Relaxed structures: Zn0.25Cd0.75Se/Zn0.3125Cd0.1875Mg0.5Se0.75Te0.25 on Zn0.25Cd0.75Se(001)

Each layer is strained to the substrate's lattice, and an alloy is one quasirandom cell.

Bulk Zn0.3125Cd0.1875Mg0.5Se0.75Te0.25, strained in its (001) plane (3 Cd, 8 Mg, 12 Se, 4 Te and 5 Zn atoms), relaxed in r2SCAN+rVV10:
32
Lattice="8.4825 0 0 0 8.4825 0 0 0 11.9787" pbc="T T T"
Cd 0.086 4.327 0.695
Mg 4.053 4.331 0.687
Mg 0.03 8.391 0.799
Mg 4.21 8.395 0.795
Se 6.372 8.422 2.209
Se 2.107 0.016 2.3
Te 6.301 4.297 2.29
Se 2.121 4.208 2.394
Mg 6.504 1.979 3.737
Zn 2.037 2.078 3.7
Mg 2.116 6.39 3.815
Mg 6.385 6.506 3.91
Te 4.174 2.061 5.206
Se 0.097 1.986 5.255
Se 4.224 6.449 5.273
Se 0.033 6.483 5.325
Cd 0.034 4.218 6.73
Cd 4.218 4.314 6.823
Zn 0.048 8.481 6.774
Mg 4.215 8.397 6.899
Se 6.46 0.016 8.177
Se 6.393 4.227 8.314
Se 2.036 8.438 8.253
Se 2.097 4.294 8.391
Zn 2.114 2.083 9.547
Zn 6.377 2.091 9.534
Zn 2.093 6.412 9.72
Mg 6.382 6.392 9.731
Te 0.007 2.065 11.07
Te 4.24 2.084 11.062
Se 4.152 6.4 11.126
Se 0.076 6.452 11.119

A superlattice of the two layers (21 Cd, 14 Mg, 42 Se, 6 Te and 13 Zn atoms), relaxed in r2SCAN:
96
Lattice="8.4825 0 0 0 8.4825 0 0 0 35.9426" pbc="T T T"
Zn 0.104 0.001 0.738
Cd 0.074 4.219 0.667
Cd 4.166 4.301 0.785
Cd 4.16 8.424 0.86
Se 6.51 8.475 2.096
Se 6.392 4.267 2.179
Se 2.085 4.258 2.408
Se 1.987 8.47 2.361
Zn 2.091 2.115 3.687
Cd 6.377 2.105 3.67
Zn 2.081 6.371 3.732
Cd 6.407 6.396 3.732
Se 0.104 2.13 5.123
Se 4.127 2.117 5.076
Se 4.125 6.37 5.121
Se 0.124 6.363 5.205
Cd 0.064 0.039 6.723
Cd 4.176 0.024 6.692
Cd 0.052 4.212 6.738
Cd 4.168 4.222 6.703
Se 6.356 0.009 8.189
Se 6.353 4.244 8.219
Se 2.127 0.119 8.359
Se 2.11 4.124 8.388
Zn 2.103 2.103 9.81
Cd 6.398 2.111 9.797
Cd 2.096 6.377 9.789
Cd 6.401 6.384 9.785
Se 4.132 2.134 11.188
Se 0.123 2.019 11.299
Se 4.244 6.355 11.297
Se 0.013 6.475 11.407
Zn 0.058 0.032 12.801
Cd 4.189 0.037 12.791
Cd 0.062 4.217 12.808
Cd 4.156 4.211 12.818
Se 6.467 0.038 14.142
Se 2.023 0.015 14.323
Se 6.35 4.229 14.27
Se 2.11 4.241 14.486
Zn 2.099 2.075 15.734
Zn 2.108 6.421 15.718
Cd 6.34 6.41 15.743
Cd 6.359 2.095 15.798
Se 0.117 6.449 17.146
Se 0.126 2.057 17.187
Se 4.092 2.081 17.192
Se 4.09 6.408 17.194
Mg 4.031 4.232 18.597
Cd 0.116 4.27 18.631
Mg 4.167 0.015 18.717
Mg 0.051 8.479 18.698
Se 6.367 8.461 20.079
Se 2.092 0.03 20.242
Te 6.297 4.276 20.168
Se 2.135 4.195 20.338
Zn 2.036 2.075 21.646
Mg 6.506 1.982 21.651
Mg 2.106 6.392 21.723
Mg 6.366 6.518 21.758
Te 4.188 2.056 23.13
Se 0.085 1.992 23.181
Se 4.228 6.447 23.157
Se 0.004 6.488 23.204
Cd 0.026 4.239 24.637
Cd 4.226 4.322 24.725
Zn 0.043 8.473 24.678
Mg 4.225 8.379 24.796
Se 6.455 0.004 26.085
Se 2.045 8.427 26.149
Se 6.392 4.231 26.232
Se 2.099 4.292 26.293
Zn 2.119 2.074 27.45
Zn 6.375 2.083 27.439
Zn 2.097 6.408 27.626
Mg 6.375 6.392 27.642
Te 0.008 2.038 28.973
Te 4.243 2.073 28.975
Se 0.072 6.441 29.018
Se 4.157 6.39 29.041
Cd 0.08 4.308 30.56
Mg 4.076 4.322 30.573
Mg 0.026 8.361 30.684
Mg 4.218 8.38 30.681
Se 6.378 8.411 32.111
Se 2.109 0.002 32.168
Te 6.317 4.299 32.19
Se 2.124 4.199 32.25
Mg 6.537 1.974 33.626
Zn 2.042 2.068 33.558
Mg 2.106 6.376 33.669
Mg 6.388 6.504 33.827
Se 0.129 1.979 35.142
Te 4.184 2.089 35.053
Se 4.197 6.391 35.126
Se 0.063 6.493 35.218
